Relaxed structures from a DFT study of interstitial H in amorphous Ga-Zn oxide (Ga:Zn = 1:5)

They can include metastable forms and reference structures, such as a clean host or a free molecule. Learned potentials proposed many of the starting structures, and made any amorphous part.

A periodic cell (Ga12HO78Zn60, charge -1), relaxed in HSE06:
151
Lattice="12.2873 0 0 0 12.2873 0 0 0 12.2873" pbc="T T T"
O 7.334 8.67 0.05
Zn 11.339 0.511 0.337
O 0.891 6.305 0.319
Zn 8.654 0.913 0.4
O 9.799 6.877 0.42
O 2.174 3.467 0.501
H 11.444 4.405 0.513
O 5.104 10.926 0.527
Zn 3.842 9.631 0.744
Zn 2.125 11.999 0.665
O 10.19 2 0.927
O 4.198 6.327 0.879
O 3.47 1.105 0.964
Zn 8.66 5.252 1.217
O 0.061 8.815 1.18
Zn 9.263 10.374 1.315
Zn 5.348 4.846 1.433
O 7.836 11.75 1.481
Zn 1.32 4.827 1.574
Zn 1.591 7.525 1.63
O 10.711 11.6 1.708
Zn 10.729 7.841 1.832
Zn 4.758 12.255 1.814
O 6.989 5.962 1.856
Zn 7.359 7.979 1.909
O 3.036 8.649 2.1
Zn 2.611 2.429 2.187
Zn 12.035 10.336 2.344
Zn 11.102 2.965 2.461
O 9.805 4.4 2.456
Zn 4.491 7.324 2.482
O 9.075 8.828 2.458
O 1.364 11.428 2.494
O 0.729 3.409 2.812
O 4.298 3.643 2.754
O 5.809 8.675 2.775
O 5.842 0.995 3.036
O 1.869 6.104 3.08
Ga 7.354 12.239 3.247
Zn 2.424 9.999 3.348
O 4.071 11.082 3.544
Zn 10.269 12.151 3.58
O 11.05 7.189 3.651
O 11.503 1.369 3.787
Ga 5.477 2.646 3.795
Zn 3.382 5.105 3.847
Zn 6.819 5.653 3.828
Zn 0.982 0.46 3.923
O 6.919 3.705 3.906
Zn 9.91 5.574 3.925
O 8.673 0.917 4.039
O 2.591 1.533 3.976
O 4.929 6.223 4.149
Ga 5.337 9.82 4.069
O 11.04 10.356 4.102
Zn 9.824 8.697 4.28
Zn 0.549 6.875 4.355
O 6.895 10.799 4.358
Zn 1.45 3.161 4.588
O 8.348 6.508 4.586
O 1.387 8.822 4.582
Zn 8.418 2.864 4.651
Zn 3.898 0.323 4.8
O 10.148 3.791 5.091
Ga 11.072 2.242 5.362
Zn 0.22 10.119 5.403
O 5.044 1.98 5.535
O 2.883 4.148 5.519
O 4.57 8.917 5.531
O 0.987 12.012 5.817
O 0.241 5.821 5.926
Zn 4.887 6.953 5.942
O 0.364 2.67 6.076
Zn 2.583 8.538 6.076
O 9.052 8.881 6.125
Zn 7.619 10.246 6.05
O 10.364 0.853 6.402
Zn 8.164 6.886 6.433
O 4.353 11.654 6.512
O 8.102 2.729 6.648
Ga 3.868 2.978 6.591
Zn 11.05 4.876 6.581
Zn 1.849 5.347 6.825
Zn 5.761 0.621 7.034
O 3.107 6.872 6.972
O 11.518 10.494 7.046
O 7.525 11.979 7.029
Ga 11.869 12.263 7.028
Ga 8.693 1.077 7.187
O 6.35 6.597 7.167
Zn 4.752 9.9 7.288
Zn 2.497 11.705 7.257
O 2.916 1.634 7.444
O 1.997 9.771 7.415
O 9.372 5.716 7.477
Ga 10.189 9.34 7.512
O 6.662 9.422 7.624
Zn 1.133 2.333 7.801
Ga 8.811 3.916 7.914
O 4.442 4.021 7.963
O 11.341 8.063 8.043
O 10.601 3.496 8.096
O 1.361 4.194 8.38
Zn 5.94 5.071 8.369
O 12.282 0.84 8.599
Zn 0.554 9.172 8.592
Zn 6.116 7.893 8.769
Zn 7.543 10.6 8.791
O 5.699 1.097 8.916
Zn 3.161 7.429 8.854
O 9.444 10.297 8.881
O 8.758 1.33 9.002
Zn 10.395 6.723 8.971
O 4.388 8.952 9.017
Zn 3.791 1.127 9.25
O 7.503 4.168 9.181
Zn 11.938 4.235 9.324
O 2.69 11.777 9.288
Zn 3.077 4.113 9.37
Zn 10.614 1.533 9.644
Ga 7.195 0.821 9.964
O 6.011 6.385 9.998
O 8.836 7.369 9.961
Zn 3.076 10.01 10.027
O 3.109 5.907 10.11
O 1.673 8.343 10.054
Zn 0.935 12.078 10.067
O 11.762 5.964 10.162
O 12.142 10.405 10.174
Zn 7.879 5.767 10.321
O 2.912 2.448 10.363
Ga 10.321 10.756 10.433
O 7.233 11.34 10.464
O 11.666 2.845 10.669
Zn 1.366 6.498 10.731
O 10.142 0.168 11.068
Zn 7.008 3.472 11.204
Zn 4.652 5.981 11.352
Zn 1.165 2.502 11.458
O 7.289 1.653 11.571
Ga 8.915 8.138 11.609
O 8.613 4.488 11.691
Zn 0.69 9.352 11.659
O 0.794 0.597 11.848
O 9.892 9.666 11.833
O 5.308 4.003 11.912
O 2.402 10.319 11.898
Zn 10.291 3.471 11.969
Zn 3.883 2.701 12.066
Zn 11.324 5.875 12.058
Zn 6.795 10.527 12.151

A periodic cell (Ga12O78Zn60), relaxed in r2SCAN:
150
Lattice="12.2873 0 0 0 12.2873 0 0 0 12.2873" pbc="T T T"
O 7.256 8.697 0.024
O 9.701 7.026 0.344
Zn 11.305 0.532 0.385
Zn 8.617 0.873 0.37
O 0.839 6.195 0.388
O 5.046 10.94 0.507
O 2.184 3.469 0.556
Zn 2.115 11.998 0.668
Zn 3.813 9.623 0.754
O 4.188 6.271 0.913
O 3.453 1.105 0.998
O 10.104 1.963 1.07
Zn 8.686 5.432 1.147
O 0.036 8.785 1.145
Zn 9.23 10.355 1.304
O 10.516 4.689 1.446
Zn 5.362 4.808 1.456
O 7.786 11.719 1.454
Zn 1.551 7.5 1.618
Zn 1.378 4.811 1.673
O 10.71 11.538 1.694
Zn 10.673 7.881 1.803
Zn 4.719 12.222 1.846
O 7.028 5.946 1.873
Zn 7.328 8 1.878
O 3.004 8.612 2.083
Zn 2.602 2.408 2.241
Zn 12.06 10.302 2.336
Zn 11.149 2.978 2.463
Zn 4.453 7.286 2.501
O 9.037 8.832 2.495
O 1.387 11.391 2.489
O 4.278 3.629 2.781
O 5.771 8.644 2.763
O 0.755 3.382 2.869
O 5.803 0.934 3.101
O 1.91 6.116 3.123
Ga 7.331 12.169 3.237
Zn 2.424 9.956 3.36
O 11.067 7.141 3.596
O 4.056 11.051 3.56
Zn 10.287 12.066 3.573
O 11.58 1.231 3.767
Ga 5.454 2.618 3.808
O 6.93 3.653 3.778
Zn 6.84 5.615 3.846
Zn 1.038 0.388 3.937
Zn 3.403 5.093 3.893
O 8.68 0.81 4.03
Zn 10.082 5.532 3.996
O 2.592 1.538 4.057
Ga 5.328 9.784 4.079
O 11.096 10.293 4.111
O 4.972 6.196 4.181
O 10.167 3.593 4.271
Zn 9.853 8.696 4.291
Zn 0.583 6.914 4.361
O 6.899 10.736 4.361
Zn 8.373 2.726 4.512
O 8.443 6.334 4.583
O 1.401 8.808 4.607
Zn 1.422 3.157 4.656
Zn 3.909 0.302 4.813
Ga 11.016 2.205 5.213
Zn 0.264 10.12 5.471
O 5.058 2.005 5.582
O 2.849 4.153 5.558
O 4.574 8.904 5.558
O 0.962 12.075 5.881
O 0.271 5.893 5.956
Zn 4.95 6.963 5.964
O 0.111 2.971 6.103
Zn 2.603 8.522 6.11
O 9.048 8.824 6.131
Zn 7.62 10.224 6.063
O 10.366 0.877 6.366
Zn 8.259 6.82 6.426
O 8.336 2.8 6.516
O 4.316 11.665 6.534
Ga 3.844 2.978 6.623
Zn 11.354 4.761 6.834
Zn 1.907 5.417 6.849
Zn 5.741 0.611 7.044
O 3.177 6.888 7.03
O 7.506 12.003 6.994
Ga 8.69 1.093 7.15
O 11.474 10.499 7.052
Ga 11.82 12.269 7.078
O 6.434 6.591 7.163
Zn 4.726 9.916 7.309
Zn 2.454 11.73 7.272
O 2.808 1.677 7.447
O 9.529 5.652 7.437
O 1.926 9.789 7.375
Ga 10.158 9.329 7.545
O 6.643 9.441 7.629
Zn 1.027 2.389 7.772
Ga 8.855 3.922 7.934
O 4.375 4.047 8
O 11.315 8.072 8.127
O 10.622 3.45 8.299
Zn 5.9 5.08 8.345
O 1.26 4.251 8.391
O 12.224 0.909 8.632
Zn 0.539 9.194 8.614
Zn 6.139 7.902 8.768
Zn 7.495 10.618 8.81
O 5.643 1.143 8.906
Zn 3.164 7.434 8.93
O 9.409 10.372 8.859
O 8.705 1.4 8.963
Zn 10.371 6.713 9.032
O 4.367 8.982 9.035
O 7.484 4.19 9.124
Zn 3.733 1.162 9.252
O 2.654 11.796 9.292
Zn 3.001 4.131 9.406
Zn 11.948 4.277 9.53
Zn 10.568 1.682 9.666
O 8.719 7.429 9.849
Ga 7.158 0.872 9.943
O 5.936 6.383 9.98
O 1.632 8.346 10.081
Zn 3.081 10.045 10.065
Zn 0.908 12.132 10.083
O 3.029 5.912 10.166
O 12.109 10.461 10.17
Zn 7.822 5.794 10.287
O 11.652 5.986 10.342
O 2.842 2.462 10.386
Ga 10.288 10.856 10.412
O 7.216 11.392 10.469
Zn 1.285 6.525 10.799
O 11.597 2.956 10.915
O 10.115 0.274 11.072
Zn 6.96 3.506 11.19
Zn 4.61 5.965 11.371
Ga 8.823 8.228 11.498
O 7.283 1.693 11.561
Zn 1.137 2.516 11.552
Zn 0.645 9.384 11.642
O 8.541 4.548 11.661
O 9.802 9.748 11.781
O 0.758 0.612 11.882
O 5.268 3.999 11.914
O 2.368 10.33 11.902
Zn 3.862 2.685 12.085
Zn 10.11 3.441 12.106
Zn 6.754 10.568 12.149
Zn 11.252 5.879 12.276

A periodic cell (Ga12HO78Zn60, charge +1), relaxed in r2SCAN:
151
Lattice="12.2873 0 0 0 12.2873 0 0 0 12.2873" pbc="T T T"
O 7.298 8.643 0.099
O 9.873 6.925 0.243
Zn 11.317 0.566 0.367
O 0.869 6.21 0.37
Zn 8.572 0.926 0.482
O 5.067 10.973 0.474
O 2.417 3.516 0.589
Zn 2.121 12.066 0.614
Zn 3.818 9.674 0.691
O 10.106 2.065 0.95
O 4.237 6.214 0.913
O 3.519 1.093 0.955
Zn 8.732 5.453 1.065
O 0.065 8.839 1.123
Zn 9.277 10.389 1.343
Zn 5.443 4.78 1.44
Zn 1.586 7.547 1.526
O 7.805 11.725 1.484
O 10.587 4.763 1.629
Zn 1.58 4.853 1.63
Zn 10.747 7.865 1.715
O 10.73 11.606 1.703
O 7.118 5.914 1.899
Zn 7.348 7.957 1.945
Zn 4.75 12.219 1.855
O 3.029 8.641 2.004
Zn 2.732 2.419 2.225
H 11.06 5.423 2.166
Zn 12.085 10.347 2.329
Zn 11.227 2.893 2.426
O 9.109 8.786 2.431
O 1.407 11.444 2.436
Zn 4.418 7.264 2.482
O 5.757 8.603 2.728
O 0.803 3.439 2.8
O 4.382 3.627 2.792
O 5.825 0.92 3.143
O 2.062 6.159 3.064
Zn 2.457 10.002 3.278
Ga 7.35 12.156 3.291
O 11.101 7.04 3.517
O 4.103 11.044 3.528
Zn 10.337 12.09 3.623
O 11.602 1.286 3.744
Ga 5.522 2.618 3.848
O 6.993 3.659 3.835
Zn 1.063 0.434 3.898
Zn 3.484 5.064 3.898
Zn 6.888 5.609 3.866
O 8.721 0.841 3.975
O 2.649 1.539 4.005
Ga 5.35 9.752 4.045
O 11.124 10.291 4.115
O 10.221 3.609 4.23
Zn 10.074 5.52 4.212
O 5.029 6.194 4.176
Zn 0.689 6.996 4.176
Zn 9.866 8.71 4.231
O 6.972 10.626 4.272
Zn 8.458 2.735 4.5
O 1.442 8.852 4.508
Zn 1.461 3.155 4.587
O 8.458 6.388 4.669
Zn 3.956 0.306 4.774
Ga 11.089 2.301 5.231
O 2.87 4.156 5.539
O 4.6 8.896 5.539
Zn 0.339 10.136 5.486
O 5.074 2.022 5.598
O 0.398 6.078 5.837
O 0.975 12.084 5.826
Zn 4.924 6.943 5.946
Zn 2.617 8.489 6.029
O 0.264 2.874 6.07
O 9.044 8.855 6.083
Zn 7.607 10.292 6.065
O 10.39 0.922 6.317
O 8.525 2.905 6.537
Zn 8.162 6.917 6.476
O 4.302 11.658 6.495
Ga 3.845 2.976 6.62
O 7.441 12.149 6.602
Zn 1.885 5.351 6.827
Zn 11.222 6.311 6.848
Ga 11.848 0.043 7.018
Zn 5.718 0.604 7.047
Ga 8.66 1.113 7.017
O 3.159 6.87 6.987
O 11.494 10.545 7.079
O 6.39 6.616 7.188
O 1.853 9.782 7.224
Zn 2.454 11.736 7.22
Zn 4.744 9.932 7.26
O 2.833 1.667 7.453
Ga 10.143 9.404 7.463
O 9.536 5.779 7.552
O 6.67 9.462 7.629
Zn 1.06 2.413 7.765
O 11.28 8.019 7.939
O 4.384 4.035 8.003
Ga 8.967 3.989 7.986
Zn 5.896 5.07 8.341
O 1.297 4.263 8.394
O 12.205 0.942 8.606
Zn 0.543 9.252 8.553
O 8.621 1.081 8.839
Zn 6.044 7.892 8.759
O 5.617 1 8.939
Zn 3.146 7.43 8.866
O 9.408 10.248 8.9
O 10.38 3.36 8.976
O 4.346 8.999 8.971
Zn 7.49 10.305 9.044
O 7.5 4.225 9.098
O 2.598 11.779 9.236
Zn 3.706 1.137 9.252
Zn 10.336 6.953 9.289
Zn 3.021 4.141 9.417
Zn 10.418 1.504 9.505
Zn 11.98 4.326 9.465
Ga 7.146 0.717 9.932
O 8.647 7.515 9.915
O 5.934 6.384 9.981
O 1.649 8.4 10.001
Zn 3.063 10.056 10.025
O 3.063 5.941 10.15
O 12.114 10.453 10.123
Zn 0.882 12.182 10.065
O 11.775 6.144 10.173
Zn 7.799 5.823 10.293
O 2.887 2.471 10.394
Ga 10.303 10.836 10.412
O 7.288 11.279 10.575
Zn 1.347 6.59 10.787
O 10.21 0.285 11.008
Zn 7.004 3.472 11.037
O 11.887 3.657 11.346
Zn 4.627 5.938 11.371
O 7.413 1.681 11.46
Zn 1.238 2.644 11.635
O 8.589 4.54 11.632
Ga 8.875 8.218 11.604
Zn 0.655 9.421 11.614
Zn 10.05 3.29 11.741
O 0.758 0.735 11.84
O 9.846 9.758 11.818
O 5.378 3.985 11.884
O 2.359 10.386 11.86
Zn 3.994 2.649 12.045
Zn 11.389 5.612 12.066
Zn 6.793 10.508 12.277

A periodic cell (Ga12HO78Zn60, charge +1), relaxed in HSE06:
151
Lattice="12.2873 0 0 0 12.2873 0 0 0 12.2873" pbc="T T T"
O 7.312 8.662 0.106
O 9.879 6.93 0.243
Zn 11.297 0.567 0.346
O 0.87 6.215 0.368
Zn 8.536 0.96 0.533
O 5.072 10.956 0.516
O 2.412 3.516 0.593
Zn 2.117 12.068 0.608
Zn 3.812 9.662 0.68
O 4.264 6.232 0.908
O 3.517 1.091 0.955
O 10.097 2.066 0.95
Zn 8.733 5.458 1.054
O 0.073 8.839 1.125
Zn 9.272 10.395 1.334
Zn 5.445 4.787 1.436
Zn 1.587 7.541 1.543
O 7.804 11.733 1.501
Zn 1.558 4.846 1.629
O 10.578 4.772 1.642
Zn 10.752 7.867 1.715
O 10.729 11.607 1.691
O 7.127 5.918 1.906
Zn 7.349 7.965 1.946
Zn 4.74 12.222 1.867
O 3.035 8.637 2.007
Zn 2.737 2.419 2.224
H 11.05 5.44 2.161
Zn 12.084 10.356 2.321
Zn 11.221 2.902 2.435
O 9.118 8.792 2.425
O 1.412 11.434 2.436
Zn 4.43 7.27 2.483
O 0.804 3.428 2.798
O 4.383 3.627 2.794
O 5.771 8.595 2.761
O 5.828 0.923 3.145
O 2.046 6.153 3.061
Zn 2.462 9.993 3.276
Ga 7.343 12.156 3.304
O 11.099 7.035 3.513
O 4.101 11.042 3.545
Zn 10.337 12.097 3.605
O 11.606 1.282 3.743
Ga 5.517 2.617 3.845
O 6.987 3.65 3.836
Zn 1.066 0.428 3.893
Zn 3.481 5.065 3.893
Zn 6.885 5.601 3.866
O 8.715 0.836 3.981
O 2.65 1.532 4.004
Ga 5.347 9.755 4.052
O 11.123 10.296 4.106
O 10.218 3.595 4.234
Zn 10.07 5.511 4.197
O 5.023 6.188 4.181
Zn 0.683 6.989 4.19
Zn 9.873 8.717 4.223
O 6.961 10.634 4.283
Zn 8.451 2.736 4.51
O 1.441 8.849 4.516
Zn 1.462 3.139 4.587
O 8.457 6.361 4.682
Zn 3.959 0.307 4.786
Ga 11.087 2.289 5.224
O 2.868 4.15 5.531
O 4.596 8.901 5.545
Zn 0.334 10.139 5.473
O 5.074 2.028 5.594
O 0.375 6.051 5.833
O 0.98 12.073 5.824
Zn 4.911 6.946 5.946
Zn 2.616 8.502 6.039
O 0.261 2.852 6.059
O 9.052 8.858 6.082
Zn 7.604 10.29 6.067
O 10.391 0.921 6.319
O 8.534 2.901 6.548
Zn 8.165 6.899 6.479
O 4.305 11.662 6.51
Ga 3.848 2.982 6.611
O 7.442 12.15 6.61
Zn 1.877 5.344 6.814
Zn 11.231 6.331 6.874
Ga 11.85 0.036 7.001
Ga 8.661 1.11 7.014
O 3.142 6.87 6.986
Zn 5.719 0.612 7.055
O 11.491 10.545 7.065
O 6.384 6.619 7.181
O 1.857 9.781 7.246
Zn 2.457 11.728 7.228
Zn 4.757 9.932 7.263
O 2.843 1.677 7.448
Ga 10.148 9.408 7.455
O 9.542 5.772 7.564
O 6.677 9.468 7.639
Zn 1.066 2.409 7.748
O 11.274 8.027 7.948
O 4.386 4.042 7.986
Ga 8.971 3.986 7.994
Zn 5.901 5.071 8.337
O 1.283 4.255 8.388
O 12.213 0.93 8.584
Zn 0.543 9.249 8.563
O 8.618 1.068 8.831
Zn 6.04 7.89 8.751
O 5.623 1.025 8.945
Zn 3.143 7.429 8.866
O 9.429 10.247 8.898
O 10.371 3.353 8.99
O 4.346 8.992 8.971
Zn 7.521 10.328 9.033
O 7.503 4.228 9.096
Zn 3.706 1.146 9.246
O 2.598 11.789 9.239
Zn 10.335 6.957 9.297
Zn 3.017 4.138 9.392
Zn 10.425 1.483 9.466
Zn 11.973 4.318 9.475
Ga 7.148 0.727 9.933
O 8.655 7.517 9.934
O 5.934 6.383 9.975
O 1.651 8.393 10.008
Zn 3.058 10.059 10.007
O 3.062 5.933 10.143
O 12.125 10.446 10.124
Zn 0.877 12.185 10.063
O 11.779 6.141 10.164
Zn 7.795 5.83 10.284
O 2.886 2.48 10.391
Ga 10.321 10.829 10.409
O 7.247 11.29 10.559
Zn 1.352 6.579 10.786
O 10.238 0.278 10.974
Zn 7.005 3.476 11.039
O 11.881 3.664 11.359
Zn 4.622 5.925 11.365
O 7.434 1.691 11.454
Zn 1.237 2.643 11.639
O 8.586 4.548 11.628
Ga 8.88 8.223 11.614
Zn 0.674 9.418 11.615
Zn 10.043 3.29 11.742
O 0.754 0.736 11.84
O 9.844 9.763 11.809
O 5.381 3.981 11.889
O 2.372 10.386 11.853
Zn 3.981 2.656 12.044
Zn 11.395 5.62 12.061
Zn 6.782 10.52 12.263

A periodic cell (Ga12HO78Zn60, charge +1), relaxed in r2SCAN:
151
Lattice="12.2873 0 0 0 12.2873 0 0 0 12.2873" pbc="T T T"
Zn 11.265 5.864 0.031
O 7.242 8.711 0.071
O 0.858 6.153 0.349
O 9.722 7.039 0.329
Zn 11.337 0.546 0.379
Zn 8.63 0.91 0.364
O 2.292 3.462 0.511
O 5.05 10.942 0.46
Zn 2.151 11.977 0.617
Zn 3.858 9.602 0.73
O 3.505 1.071 0.935
O 4.166 6.234 0.882
O 10.133 1.991 1.051
Zn 8.649 5.449 1.088
O 0.071 8.778 1.112
Zn 9.255 10.404 1.325
Zn 5.367 4.776 1.409
O 7.796 11.745 1.438
Zn 1.635 7.477 1.48
Zn 1.468 4.775 1.621
O 10.473 4.766 1.582
O 10.742 11.572 1.717
O 7.008 5.949 1.844
Zn 10.708 7.904 1.783
Zn 4.749 12.202 1.823
Zn 7.361 8.001 1.91
O 3.034 8.585 2.041
Zn 2.666 2.371 2.171
Zn 12.082 10.303 2.312
O 1.416 11.378 2.443
Zn 11.196 2.925 2.474
Zn 4.479 7.241 2.464
O 9.08 8.846 2.482
O 5.778 8.604 2.748
O 0.815 3.349 2.806
O 4.321 3.598 2.755
O 5.788 0.886 3.143
O 1.992 6.082 3.054
Ga 7.353 12.162 3.232
Zn 2.435 9.933 3.301
O 4.072 11.004 3.516
O 11.104 7.147 3.611
Zn 10.335 12.094 3.611
O 6.978 3.62 3.731
Zn 10.057 5.474 3.672
O 11.623 1.256 3.804
Ga 5.496 2.604 3.798
Zn 6.867 5.575 3.81
Zn 1.055 0.357 3.901
Zn 3.452 5.047 3.868
O 8.696 0.79 4.032
O 2.66 1.463 3.978
Ga 5.345 9.757 4.047
Zn 0.673 6.969 4.129
O 11.167 10.307 4.131
O 10.197 3.577 4.217
O 5.004 6.167 4.158
Zn 9.91 8.74 4.26
O 6.923 10.698 4.313
Zn 8.427 2.718 4.498
O 8.498 6.282 4.524
Zn 1.545 3.014 4.573
O 1.422 8.774 4.558
Zn 4.002 0.27 4.748
Ga 11.084 2.302 5.245
O 2.881 4.127 5.525
O 4.6 8.893 5.539
Zn 0.347 10.135 5.504
O 5.1 2.009 5.58
H 0.195 4.777 5.726
O 0.344 5.761 5.84
Zn 4.942 6.944 5.923
O 0.956 12.099 5.863
O 0.242 3.067 6.013
Zn 2.656 8.529 6.048
Zn 7.623 10.236 6.027
O 9.061 8.817 6.08
Zn 8.158 6.829 6.322
O 10.403 0.943 6.363
O 8.368 2.839 6.506
O 4.337 11.668 6.5
Ga 3.874 2.95 6.614
Zn 11.133 6.311 6.806
O 7.543 12.004 6.94
Zn 5.777 0.604 7.021
Zn 2.106 5.303 6.958
O 3.162 6.901 7.001
Ga 11.825 0.007 7.069
Ga 8.706 1.125 7.137
O 6.408 6.593 7.133
O 11.491 10.499 7.109
O 1.849 9.809 7.215
Zn 2.467 11.767 7.213
Zn 4.763 9.934 7.27
O 2.797 1.686 7.426
O 9.459 5.796 7.502
Ga 10.136 9.349 7.492
O 6.668 9.439 7.6
Zn 1.003 2.449 7.732
Ga 8.924 3.977 7.896
O 11.295 7.939 7.919
O 4.321 4.115 7.954
Zn 5.9 5.068 8.324
O 1.287 4.284 8.422
O 10.509 3.35 8.509
O 12.248 0.94 8.61
Zn 0.554 9.276 8.559
Zn 6.136 7.912 8.737
Zn 7.519 10.624 8.782
O 5.631 1.122 8.882
Zn 3.16 7.448 8.912
O 9.414 10.241 8.9
O 8.677 1.267 8.956
O 4.352 9 8.979
O 7.507 4.225 9.073
Zn 3.722 1.129 9.213
O 2.633 11.766 9.234
Zn 10.34 6.877 9.297
Zn 11.89 4.295 9.443
Zn 3.018 4.111 9.453
Zn 10.533 1.724 9.677
Ga 7.135 0.838 9.933
O 5.936 6.4 9.947
O 8.661 7.5 9.898
O 1.575 8.325 9.985
Zn 0.898 12.157 10.044
O 3.046 5.925 10.145
Zn 3.13 10.069 10.056
O 12.101 10.446 10.122
Zn 7.809 5.81 10.26
O 11.653 6.004 10.35
O 2.882 2.428 10.367
Ga 10.289 10.872 10.41
O 7.219 11.359 10.454
Zn 1.289 6.501 10.753
O 11.68 3.046 10.972
O 10.155 0.295 11.058
Zn 7.018 3.498 11.112
Zn 4.63 5.96 11.345
O 7.285 1.686 11.54
Zn 1.182 2.524 11.544
O 8.592 4.559 11.622
Ga 8.804 8.278 11.556
Zn 0.658 9.38 11.595
O 9.813 9.784 11.802
O 0.784 0.601 11.856
O 5.324 3.999 11.855
O 2.394 10.287 11.864
Zn 3.948 2.645 12.033
Zn 10.152 3.462 12.094
Zn 6.776 10.583 12.152

A periodic cell (Ga12HO78Zn60, charge +1), relaxed in HSE06:
151
Lattice="12.2873 0 0 0 12.2873 0 0 0 12.2873" pbc="T T T"
Zn 11.275 5.873 0.019
O 7.259 8.723 0.078
O 0.864 6.163 0.348
O 9.736 7.044 0.334
Zn 11.321 0.543 0.363
Zn 8.611 0.921 0.39
O 2.282 3.457 0.514
O 5.057 10.925 0.496
Zn 2.146 11.978 0.613
Zn 3.851 9.589 0.711
O 3.499 1.068 0.937
O 4.201 6.25 0.881
O 10.127 1.984 1.054
Zn 8.659 5.453 1.067
O 0.075 8.778 1.121
Zn 9.254 10.405 1.319
Zn 5.379 4.784 1.406
O 7.8 11.746 1.45
Zn 1.633 7.476 1.5
Zn 1.455 4.773 1.616
O 10.482 4.758 1.556
O 10.743 11.569 1.71
Zn 10.712 7.902 1.795
Zn 4.742 12.207 1.83
O 7.03 5.948 1.853
Zn 7.363 8.006 1.913
O 3.043 8.584 2.042
Zn 2.669 2.373 2.172
Zn 12.083 10.311 2.313
O 1.422 11.37 2.447
Zn 11.191 2.932 2.475
Zn 4.49 7.25 2.471
O 9.09 8.85 2.482
O 0.816 3.346 2.803
O 4.324 3.598 2.755
O 5.796 8.594 2.785
O 5.794 0.889 3.139
O 1.98 6.08 3.054
Ga 7.35 12.162 3.238
Zn 2.445 9.927 3.297
O 4.075 11.005 3.531
O 11.101 7.14 3.623
Zn 10.341 12.105 3.596
O 6.972 3.611 3.736
Zn 10.05 5.473 3.698
O 11.63 1.258 3.808
Ga 5.492 2.601 3.793
Zn 6.864 5.566 3.81
Zn 1.058 0.353 3.899
Zn 3.451 5.046 3.861
O 8.695 0.786 4.03
O 2.656 1.462 3.982
Zn 0.671 6.964 4.144
Ga 5.344 9.762 4.054
O 11.169 10.313 4.13
O 10.194 3.569 4.216
O 4.998 6.161 4.162
Zn 9.915 8.752 4.257
O 6.915 10.707 4.322
Zn 8.422 2.714 4.502
O 8.49 6.265 4.543
Zn 1.54 3.013 4.57
O 1.421 8.773 4.563
Zn 4.002 0.273 4.756
Ga 11.084 2.3 5.24
O 2.879 4.125 5.518
O 4.593 8.899 5.543
Zn 0.345 10.136 5.505
O 5.096 2.014 5.574
H 0.182 4.762 5.743
O 0.328 5.745 5.843
Zn 4.929 6.948 5.921
O 0.956 12.094 5.865
O 0.233 3.073 6.004
Zn 7.622 10.241 6.029
Zn 2.652 8.537 6.054
O 9.066 8.827 6.08
Zn 8.154 6.825 6.333
O 10.404 0.952 6.363
O 8.376 2.839 6.512
O 4.335 11.672 6.511
Ga 3.874 2.955 6.604
Zn 11.13 6.324 6.808
Zn 2.095 5.296 6.944
O 7.548 12.014 6.941
Zn 5.776 0.609 7.026
O 3.143 6.899 6.998
Ga 11.821 0.005 7.058
Ga 8.712 1.131 7.141
O 6.397 6.602 7.13
O 11.481 10.505 7.101
O 1.84 9.806 7.224
Zn 2.465 11.76 7.217
Zn 4.776 9.935 7.269
O 2.802 1.696 7.42
O 9.462 5.794 7.506
Ga 10.137 9.355 7.488
O 6.673 9.451 7.607
Zn 1.006 2.447 7.717
Ga 8.925 3.978 7.898
O 4.329 4.114 7.939
O 11.289 7.946 7.918
Zn 5.903 5.074 8.319
O 1.282 4.278 8.416
O 10.502 3.351 8.512
O 12.25 0.934 8.593
Zn 0.549 9.268 8.565
Zn 6.124 7.916 8.733
Zn 7.543 10.65 8.766
O 5.631 1.13 8.884
Zn 3.153 7.444 8.908
O 9.425 10.236 8.901
O 8.672 1.257 8.954
O 4.347 8.994 8.975
O 7.508 4.228 9.066
Zn 3.718 1.135 9.207
O 2.63 11.772 9.233
Zn 10.35 6.883 9.302
Zn 3.019 4.108 9.428
Zn 11.888 4.281 9.45
Zn 10.535 1.72 9.669
Ga 7.13 0.839 9.933
O 5.939 6.402 9.943
O 8.679 7.495 9.92
O 1.575 8.319 9.989
Zn 3.122 10.072 10.038
Zn 0.89 12.155 10.038
O 3.049 5.918 10.139
O 12.104 10.44 10.124
Zn 7.807 5.812 10.251
O 11.661 5.998 10.339
O 2.887 2.435 10.366
Ga 10.297 10.865 10.409
O 7.183 11.361 10.437
Zn 1.298 6.493 10.754
O 10.16 0.285 11.041
O 11.676 3.041 10.977
Zn 7.019 3.496 11.115
Zn 4.629 5.947 11.34
O 7.29 1.686 11.533
Zn 1.184 2.512 11.542
O 8.589 4.559 11.612
Ga 8.814 8.279 11.568
Zn 0.667 9.38 11.598
O 9.816 9.785 11.797
O 0.779 0.594 11.852
O 5.328 3.995 11.862
O 2.403 10.285 11.856
Zn 3.937 2.653 12.034
Zn 10.15 3.458 12.106
Zn 6.763 10.586 12.139
